Relaxed surfaces of Ti4N (Cmmm)

Miller indices refer to the conventional cell with roughly a = 7.0 Å, b = 7.0 Å, c = 3.0 Å. A slab's termination, or an adsorbate's site, needn't be the most stable one. Unless it was free, the lattice is the bulk crystal's, which may come from another functional.

A (201) slab with H added as an adsorbate (1 H, 4 N and 16 Ti atoms), relaxed in r2SCAN with the first 10 atoms held:
21
Lattice="5.7669 0 0 1.6055 5.5389 0 0 0 21.9674" pbc="T T F"
N 4.504 3.384 6.193
Ti 6.125 4.601 6.263
Ti 5.715 1.785 6.416
Ti 3.305 4.993 6.416
Ti 2.852 2.143 6.599
Ti 4.589 3.447 8.435
Ti 4.169 0.569 8.522
Ti 1.707 3.845 8.522
N 2.918 2.192 8.616
Ti 1.25 0.939 8.811
Ti 2.968 2.23 10.663
N 1.295 0.973 10.851
Ti 5.812 2.599 10.941
Ti 4.114 4.859 10.941
Ti 6.992 5.253 11.016
Ti 1.356 1.019 12.852
Ti 4.29 1.399 13.081
Ti 2.538 3.731 13.081
Ti 5.447 4.092 13.207
N 7.072 5.313 13.238
H 4.038 3.034 14.139

A (201) slab with H added as an adsorbate (1 H, 4 N and 16 Ti atoms), relaxed in r2SCAN with the first 10 atoms held:
21
Lattice="5.7669 0 0 1.6055 5.5389 0 0 0 21.9674" pbc="T T F"
N 4.504 3.384 6.193
Ti 6.125 4.601 6.263
Ti 5.715 1.785 6.416
Ti 3.305 4.993 6.416
Ti 2.852 2.143 6.599
Ti 4.589 3.447 8.435
Ti 4.169 0.569 8.522
Ti 1.707 3.845 8.522
N 2.918 2.192 8.616
Ti 1.25 0.939 8.811
Ti 2.975 2.235 10.649
N 1.303 0.979 10.864
Ti 5.823 2.602 10.942
Ti 4.12 4.869 10.942
Ti 7.009 5.266 11.021
Ti 1.388 1.042 12.886
Ti 4.249 1.373 13.072
Ti 2.502 3.699 13.072
Ti 5.479 4.117 13.182
N 7.102 5.336 13.256
H 2.664 2.001 14.029

A (201) slab with N added as an adsorbate (5 N and 16 Ti atoms), relaxed in r2SCAN with the first 10 atoms held:
21
Lattice="5.7669 0 0 1.6055 5.5389 0 0 0 21.9674" pbc="T T F"
N 4.504 3.384 6.193
Ti 6.125 4.601 6.263
Ti 5.715 1.785 6.416
Ti 3.305 4.993 6.416
Ti 2.852 2.143 6.599
Ti 4.589 3.447 8.435
Ti 4.169 0.569 8.522
Ti 1.707 3.845 8.522
N 2.918 2.192 8.616
Ti 1.25 0.939 8.811
Ti 2.887 2.339 10.664
N 1.316 0.96 10.867
Ti 5.731 2.504 10.892
Ti 4.244 4.909 10.986
Ti 7.139 5.1 11.003
Ti 1.317 1.039 12.9
Ti 4.186 1.071 13.01
Ti 2.873 3.779 13.128
Ti 5.766 3.829 13.229
N 4.331 5.189 13.22
N 7.223 5.196 13.237

A (201) slab (4 N and 16 Ti atoms), relaxed in r2SCAN with the first 10 atoms held:
20
Lattice="5.7669 0 0 1.6055 5.5389 0 0 0 21.9674" pbc="T T F"
N 4.504 3.384 6.193
Ti 6.125 4.601 6.263
Ti 5.715 1.785 6.416
Ti 3.305 4.993 6.416
Ti 2.852 2.143 6.599
Ti 4.589 3.447 8.435
Ti 4.169 0.569 8.522
Ti 1.707 3.845 8.522
N 2.918 2.192 8.616
Ti 1.25 0.939 8.811
Ti 2.969 2.227 10.656
N 1.3 0.976 10.853
Ti 5.817 2.601 10.945
Ti 4.115 4.86 10.947
Ti 6.999 5.263 11.034
Ti 1.366 1.025 12.868
Ti 2.516 3.713 13.05
Ti 4.268 1.384 13.052
Ti 5.464 4.105 13.206
N 7.086 5.325 13.274
